Relaxed crystal structures

YTa(PO4)2(SO4) (Cc), relaxed in r2SCAN:
{"group": "Cc", "cell": {"a": 15.49, "b": 8.919, "c": 9.241, "beta": 124.73}, "sites": [["Y", "4a", -0.0028, 0.2492, -0.008], ["Ta", "4a", 0.2169, 0.2606, 0.6487], ["P", "4a", 0.127, 0.4715, 0.8352], ["P", "4a", 0.4659, 0.3663, 0.8308], ["S", "4a", 0.2442, 0.0811, 0.3408], ["O", "4a", 0.0519, 0.4377, 0.1772], ["O", "4a", 0.0778, 0.3578, 0.8857], ["O", "4a", 0.0671, 0.2121, 0.491], ["O", "4a", 0.1606, 0.1615, 0.1894], ["O", "4a", 0.2019, 0.4212, 0.4962], ["O", "4a", 0.2028, 0.3874, 0.7992], ["O", "4a", 0.2306, 0.084, 0.8046], ["O", "4a", 0.2407, 0.105, 0.4973], ["O", "4a", 0.345, 0.1248, 0.377], ["O", "4a", 0.3688, 0.2773, 0.7996], ["O", "4a", 0.4601, 0.4744, 0.3763], ["O", "4a", 0.4646, 0.3523, 0.6689]]}

YTa(AsO4)2(SO4) (Cc), relaxed in r2SCAN:
{"group": "Cc", "cell": {"a": 15.558, "b": 8.812, "c": 9.717, "beta": 123.03}, "sites": [["Y", "4a", 0.0008, 0.2504, 0.01], ["Ta", "4a", 0.214, 0.2514, 0.6344], ["As", "4a", 0.1275, 0.4655, 0.8362], ["As", "4a", 0.4645, 0.3719, 0.8281], ["S", "4a", 0.2415, 0.0905, 0.337], ["O", "4a", 0.0361, 0.4418, 0.1778], ["O", "4a", 0.085, 0.3331, 0.9027], ["O", "4a", 0.0667, 0.2161, 0.4971], ["O", "4a", 0.1702, 0.1899, 0.2045], ["O", "4a", 0.2081, 0.4121, 0.4945], ["O", "4a", 0.2055, 0.3835, 0.7815], ["O", "4a", 0.2226, 0.0699, 0.7764], ["O", "4a", 0.2257, 0.0942, 0.4758], ["O", "4a", 0.3466, 0.1309, 0.3949], ["O", "4a", 0.3625, 0.2522, 0.7667], ["O", "4a", 0.4403, 0.4619, 0.3757], ["O", "4a", 0.4864, 0.3859, 0.6821]]}

YTa(AsO4)2(SeO4) (Cc), relaxed in r2SCAN:
{"group": "Cc", "cell": {"a": 15.261, "b": 8.891, "c": 9.881, "beta": 121.19}, "sites": [["Y", "4a", 0.0111, 0.2463, 0.0197], ["Ta", "4a", 0.2149, 0.261, 0.6274], ["As", "4a", 0.1274, 0.4732, 0.8331], ["As", "4a", 0.4726, 0.3713, 0.8324], ["Se", "4a", 0.249, 0.0866, 0.3349], ["O", "4a", 0.0355, 0.4278, 0.1911], ["O", "4a", 0.0882, 0.3385, 0.9025], ["O", "4a", 0.0668, 0.2301, 0.4894], ["O", "4a", 0.1828, 0.2096, 0.1992], ["O", "4a", 0.2141, 0.4133, 0.4874], ["O", "4a", 0.2002, 0.396, 0.7632], ["O", "4a", 0.2135, 0.0853, 0.7622], ["O", "4a", 0.2308, 0.0937, 0.487], ["O", "4a", 0.3686, 0.1088, 0.3933], ["O", "4a", 0.3631, 0.2642, 0.7576], ["O", "4a", 0.4539, 0.466, 0.3926], ["O", "4a", 0.5013, 0.3927, 0.6948]]}

YTa(PO4)2(SeO4) (Cc), relaxed in r2SCAN:
{"group": "Cc", "cell": {"a": 15.237, "b": 8.987, "c": 9.428, "beta": 123.04}, "sites": [["Y", "4a", 0.0058, 0.2448, 0.0051], ["Ta", "4a", 0.2138, 0.269, 0.6396], ["P", "4a", 0.125, 0.4765, 0.8338], ["P", "4a", 0.4697, 0.3658, 0.8344], ["Se", "4a", 0.25, 0.0781, 0.3402], ["O", "4a", 0.0497, 0.4264, 0.1916], ["O", "4a", 0.0779, 0.3612, 0.8871], ["O", "4a", 0.0635, 0.2256, 0.4823], ["O", "4a", 0.1761, 0.1904, 0.1871], ["O", "4a", 0.205, 0.4244, 0.4918], ["O", "4a", 0.1958, 0.3964, 0.7821], ["O", "4a", 0.2143, 0.0972, 0.7855], ["O", "4a", 0.2407, 0.1049, 0.5059], ["O", "4a", 0.3678, 0.0975, 0.3857], ["O", "4a", 0.3654, 0.2844, 0.7877], ["O", "4a", 0.4699, 0.4791, 0.3944], ["O", "4a", 0.4754, 0.3637, 0.6808]]}

ScTa(AsO4)2(SO4) (Cc), relaxed in r2SCAN:
{"group": "Cc", "cell": {"a": 15.516, "b": 8.855, "c": 9.332, "beta": 124.21}, "sites": [["Sc", "4a", -0.0005, 0.2478, 0.0124], ["Ta", "4a", 0.2145, 0.2504, 0.6534], ["As", "4a", 0.1127, 0.4605, 0.8323], ["As", "4a", 0.4663, 0.3883, 0.8337], ["S", "4a", 0.244, 0.104, 0.3343], ["O", "4a", 0.0406, 0.4405, 0.1549], ["O", "4a", 0.0453, 0.3399, 0.8646], ["O", "4a", 0.0689, 0.189, 0.5218], ["O", "4a", 0.1612, 0.1751, 0.175], ["O", "4a", 0.1883, 0.4215, 0.5068], ["O", "4a", 0.2033, 0.3638, 0.816], ["O", "4a", 0.2466, 0.0611, 0.8025], ["O", "4a", 0.2252, 0.1144, 0.4744], ["O", "4a", 0.344, 0.1698, 0.3912], ["O", "4a", 0.3635, 0.2743, 0.7817], ["O", "4a", 0.4407, 0.4378, 0.3584], ["O", "4a", 0.4894, 0.375, 0.6835]]}
